Relaxed structures: Bi(0001) on Al-ended Ti3AlC2(0001) (312 MAX structure)

The metal film is strained to fit the substrate, and the learned potential PET-MAD placed it. DFT then relaxed the substrate's upper half and the film's two nearest planes, with the rest of the film rigid.

The substrate's slab alone (30 Al, 60 C and 90 Ti atoms), relaxed in r2SCAN+rVV10:
180
Lattice="-7.6598 2.6534 0 -7.6598 -13.2672 0 0 0 39.579" pbc="T T F"
Ti -10.724 -11.498 5.5
Ti -7.66 -11.498 5.5
Ti -12.256 -8.845 5.5
Ti -9.192 -8.845 5.5
Ti -6.128 -8.845 5.5
Ti -10.724 -6.191 5.5
Ti -7.66 -6.191 5.5
Ti -4.596 -6.191 5.5
Ti -9.192 -3.538 5.5
Ti -6.128 -3.538 5.5
Ti -3.064 -3.538 5.5
Ti -7.66 -0.884 5.5
Ti -4.596 -0.884 5.5
Ti -1.532 -0.884 5.5
Ti -6.128 1.769 5.5
C -9.191 -12.383 6.523
C -13.787 -9.729 6.523
C -10.724 -9.729 6.523
C -7.66 -9.729 6.523
C -12.255 -7.076 6.523
C -9.192 -7.076 6.523
C -6.128 -7.076 6.523
C -10.724 -4.422 6.523
C -7.66 -4.422 6.523
C -4.596 -4.422 6.523
C -9.192 -1.769 6.523
C -6.128 -1.769 6.523
C -3.064 -1.769 6.523
C -7.66 0.884 6.523
C -4.596 0.884 6.523
Ti -12.255 -10.614 7.852
Ti -9.192 -10.614 7.852
Ti -6.128 -10.614 7.852
Ti -10.724 -7.961 7.852
Ti -7.66 -7.961 7.852
Ti -4.596 -7.961 7.852
Ti -9.192 -5.307 7.852
Ti -6.128 -5.307 7.852
Ti -3.064 -5.307 7.852
Ti -7.66 -2.654 7.852
Ti -4.596 -2.654 7.852
Ti -1.532 -2.654 7.852
Ti -6.128 0 7.852
Ti -3.064 0 7.852
Ti 0 0 7.852
C -10.724 -11.499 9.13
C -7.66 -11.499 9.13
C -12.256 -8.845 9.13
C -9.192 -8.845 9.13
C -6.128 -8.845 9.13
C -10.724 -6.192 9.13
C -7.66 -6.192 9.13
C -4.596 -6.192 9.13
C -9.192 -3.538 9.13
C -6.128 -3.538 9.13
C -3.064 -3.538 9.13
C -7.66 -0.885 9.13
C -4.596 -0.885 9.13
C -1.532 -0.885 9.13
C -6.128 1.769 9.13
Ti -9.192 -12.383 10.205
Ti -13.788 -9.73 10.205
Ti -10.724 -9.73 10.205
Ti -7.66 -9.73 10.205
Ti -12.256 -7.076 10.205
Ti -9.192 -7.076 10.205
Ti -6.128 -7.076 10.205
Ti -10.724 -4.423 10.205
Ti -7.66 -4.423 10.205
Ti -4.596 -4.423 10.205
Ti -9.192 -1.769 10.205
Ti -6.128 -1.769 10.205
Ti -3.064 -1.769 10.205
Ti -7.66 0.884 10.205
Ti -4.596 0.884 10.205
Al -12.256 -10.614 12.492
Al -9.192 -10.614 12.492
Al -6.128 -10.614 12.492
Al -10.724 -7.96 12.492
Al -7.66 -7.96 12.492
Al -4.596 -7.96 12.492
Al -9.192 -5.307 12.492
Al -6.128 -5.307 12.492
Al -3.064 -5.307 12.492
Al -7.66 -2.653 12.492
Al -4.596 -2.653 12.492
Al -1.532 -2.653 12.492
Al -6.128 0 12.492
Al -3.064 0 12.492
Al 0 0 12.492
Ti -9.192 -12.383 14.775
Ti -13.788 -9.729 14.775
Ti -10.724 -9.729 14.775
Ti -7.66 -9.729 14.775
Ti -12.256 -7.076 14.775
Ti -9.192 -7.076 14.775
Ti -6.128 -7.076 14.775
Ti -10.724 -4.422 14.775
Ti -7.66 -4.422 14.775
Ti -4.596 -4.423 14.775
Ti -9.192 -1.769 14.775
Ti -6.128 -1.769 14.775
Ti -3.064 -1.769 14.775
Ti -7.66 0.884 14.775
Ti -4.596 0.884 14.775
C -10.724 -11.498 15.848
C -7.66 -11.498 15.848
C -12.256 -8.845 15.848
C -9.192 -8.845 15.848
C -6.128 -8.845 15.848
C -10.724 -6.191 15.848
C -7.66 -6.191 15.848
C -4.596 -6.191 15.848
C -9.192 -3.538 15.848
C -6.128 -3.538 15.848
C -3.064 -3.538 15.848
C -7.66 -0.884 15.848
C -4.596 -0.884 15.848
C -1.532 -0.884 15.848
C -6.128 1.769 15.848
Ti -12.256 -10.614 17.145
Ti -9.192 -10.614 17.145
Ti -6.128 -10.614 17.145
Ti -10.724 -7.96 17.145
Ti -7.66 -7.96 17.145
Ti -4.596 -7.96 17.145
Ti -9.192 -5.307 17.145
Ti -6.128 -5.307 17.145
Ti -3.064 -5.307 17.145
Ti -7.66 -2.653 17.145
Ti -4.596 -2.653 17.145
Ti -1.532 -2.653 17.145
Ti -6.128 0 17.145
Ti -3.064 0 17.145
Ti 0 0 17.145
C -9.192 -12.383 18.424
C -13.788 -9.729 18.424
C -10.724 -9.729 18.424
C -7.66 -9.729 18.424
C -12.256 -7.076 18.424
C -9.192 -7.076 18.424
C -6.128 -7.076 18.424
C -10.724 -4.422 18.424
C -7.66 -4.422 18.424
C -4.596 -4.422 18.424
C -9.192 -1.769 18.424
C -6.128 -1.769 18.424
C -3.064 -1.769 18.424
C -7.66 0.884 18.424
C -4.596 0.884 18.424
Ti -10.724 -11.498 19.513
Ti -7.66 -11.498 19.513
Ti -12.256 -8.845 19.513
Ti -9.192 -8.845 19.513
Ti -6.128 -8.845 19.513
Ti -10.724 -6.191 19.513
Ti -7.66 -6.191 19.513
Ti -4.596 -6.191 19.513
Ti -9.192 -3.538 19.513
Ti -6.128 -3.538 19.513
Ti -3.064 -3.538 19.513
Ti -7.66 -0.884 19.513
Ti -4.596 -0.884 19.513
Ti -1.532 -0.884 19.513
Ti -6.128 1.769 19.513
Al -12.256 -10.614 21.748
Al -9.192 -10.614 21.748
Al -6.128 -10.614 21.748
Al -10.724 -7.96 21.748
Al -7.66 -7.96 21.748
Al -4.596 -7.96 21.748
Al -9.192 -5.307 21.748
Al -6.128 -5.307 21.748
Al -3.064 -5.307 21.748
Al -7.66 -2.653 21.748
Al -4.596 -2.653 21.748
Al -1.532 -2.653 21.748
Al -6.128 0 21.748
Al -3.064 0 21.748
Al 0 0 21.748

The strained film alone (42 Bi atoms), relaxed in r2SCAN+rVV10:
42
Lattice="-7.6598 2.6534 0 -7.6598 -13.2672 0 0 0 39.579" pbc="T T F"
Bi -12.484 -11.26 23.863
Bi -8.107 -10.502 23.863
Bi -11.39 -7.091 23.863
Bi -7.013 -6.333 23.863
Bi -10.295 -2.921 23.863
Bi -5.918 -2.163 23.863
Bi -1.541 -1.405 23.863
Bi -10.009 -12.194 25.485
Bi -13.291 -8.782 25.485
Bi -8.914 -8.024 25.485
Bi -4.537 -7.266 25.485
Bi -7.82 -3.854 25.485
Bi -3.443 -3.096 25.485
Bi -6.726 0.315 25.485
Bi -7.722 -13.152 28.024
Bi -11.005 -9.74 28.024
Bi -6.628 -8.982 28.024
Bi -9.911 -5.571 28.024
Bi -5.533 -4.813 28.024
Bi -8.816 -1.401 28.024
Bi -4.439 -0.643 28.024
Bi -12.829 -11.383 29.637
Bi -8.451 -10.625 29.637
Bi -11.734 -7.213 29.637
Bi -7.357 -6.455 29.637
Bi -10.64 -3.044 29.637
Bi -6.263 -2.286 29.637
Bi -1.886 -1.527 29.637
Bi -10.275 -12.267 32.036
Bi -13.558 -8.856 32.036
Bi -9.181 -8.098 32.036
Bi -4.804 -7.34 32.036
Bi -8.087 -3.928 32.036
Bi -3.71 -3.17 32.036
Bi -6.992 0.242 32.036
Bi -7.722 -13.152 33.648
Bi -11.005 -9.74 33.648
Bi -6.628 -8.982 33.648
Bi -9.911 -5.571 33.648
Bi -5.533 -4.813 33.648
Bi -8.816 -1.401 33.648
Bi -4.439 -0.643 33.648
